Relaxed structures from a DFT study of the gas-phase ligand exchange Rh(hfac)(CO)2 + Al(CH3)3 → Rh(CH3)(CO)2 + Al(hfac)(CH3)2; hfac: hexafluoroacetylacetonate

They can include metastable forms and fragments. Learned potentials proposed many of the starting structures.

A free molecule (1 Al, 7 C, 6 F, 7 H and 2 O atoms, singlet), relaxed in ωB97X-D3(BJ):
23
pbc="F F F"
Al 0.92 0.482 -1.124
C 2.329 1.72 -0.611
H 3.329 1.312 -0.838
H 2.309 1.952 0.467
H 2.245 2.679 -1.152
C 0.584 -0.194 -2.915
H -0.275 -0.885 -2.947
H 0.371 0.624 -3.625
H 1.457 -0.741 -3.312
O -0.702 1.102 -0.408
C -1.366 0.604 0.541
C -1.042 -0.543 1.275
H -1.692 -0.88 2.077
C 0.122 -1.255 0.965
O 0.958 -0.976 0.064
C 0.476 -2.528 1.765
F 1.682 -2.39 2.33
F 0.508 -3.585 0.944
F -0.415 -2.778 2.736
C -2.656 1.386 0.872
F -2.351 2.647 1.205
F -3.333 0.835 1.89
F -3.459 1.411 -0.2

The products' complex (1 Al, 10 C, 6 F, 10 H, 4 O and 1 Rh atoms, singlet), relaxed in ωB97X-D3(BJ):
32
pbc="F F F"
Rh 0.664 -0.945 -1.876
C -1.169 -1.172 -2.365
O -2.29 -1.237 -2.556
C 0.884 -2.691 -1.11
O 1.008 -3.685 -0.57
O -0.983 1.229 0.008
C -1.888 0.637 0.652
C -1.72 -0.432 1.538
H -2.578 -0.867 2.043
C -0.426 -0.87 1.84
O 0.647 -0.459 1.325
C -0.218 -1.941 2.934
F 0.443 -1.405 3.97
F -1.381 -2.432 3.388
F 0.505 -2.959 2.451
C -3.298 1.225 0.418
F -3.346 2.482 0.882
F -4.251 0.513 1.038
F -3.575 1.245 -0.891
Al 0.825 0.69 -0.181
C 0.529 1.07 -2.531
H 1.032 1.921 -2.031
H 1.112 0.931 -3.46
H -0.479 1.418 -2.792
C 2.634 -0.473 -1.2
H 2.993 -0.856 -0.232
H 3.14 -1.073 -1.978
H 3.007 0.555 -1.327
C 1.88 2.169 0.526
H 2.728 1.782 1.117
H 1.271 2.788 1.207
H 2.3 2.843 -0.237

The products' complex (1 Al, 10 C, 6 F, 10 H, 4 O and 1 Rh atoms, singlet), relaxed in ωB97X-D3(BJ):
32
pbc="F F F"
Rh -0.195 1.898 -0.627
C -0.014 2.465 -2.368
O 0.073 2.812 -3.449
C 1.729 2.09 -0.179
O 2.846 2.136 0.005
O 1.198 -0.876 -0.311
C 1.468 -1.07 0.909
C 0.859 -0.575 2.055
H 1.207 -0.981 3.002
C -0.17 0.395 2.132
O -0.65 1.14 1.261
C -0.819 0.637 3.524
F -2.14 0.432 3.446
F -0.608 1.906 3.905
F -0.33 -0.168 4.48
C 2.679 -2.019 1.082
F 2.443 -3.181 0.457
F 2.958 -2.289 2.366
F 3.766 -1.457 0.531
Al -0.261 -0.461 -1.382
C -1.706 -1.552 -0.648
H -1.96 -1.309 0.397
H -2.633 -1.456 -1.237
H -1.413 -2.616 -0.675
C -2.198 1.636 -1.099
H -2.469 1.195 -2.071
H -2.611 2.661 -1.078
H -2.673 1.051 -0.299
C 0.319 -0.58 -3.242
H 1.275 -0.065 -3.429
H 0.459 -1.639 -3.52
H -0.426 -0.16 -3.938
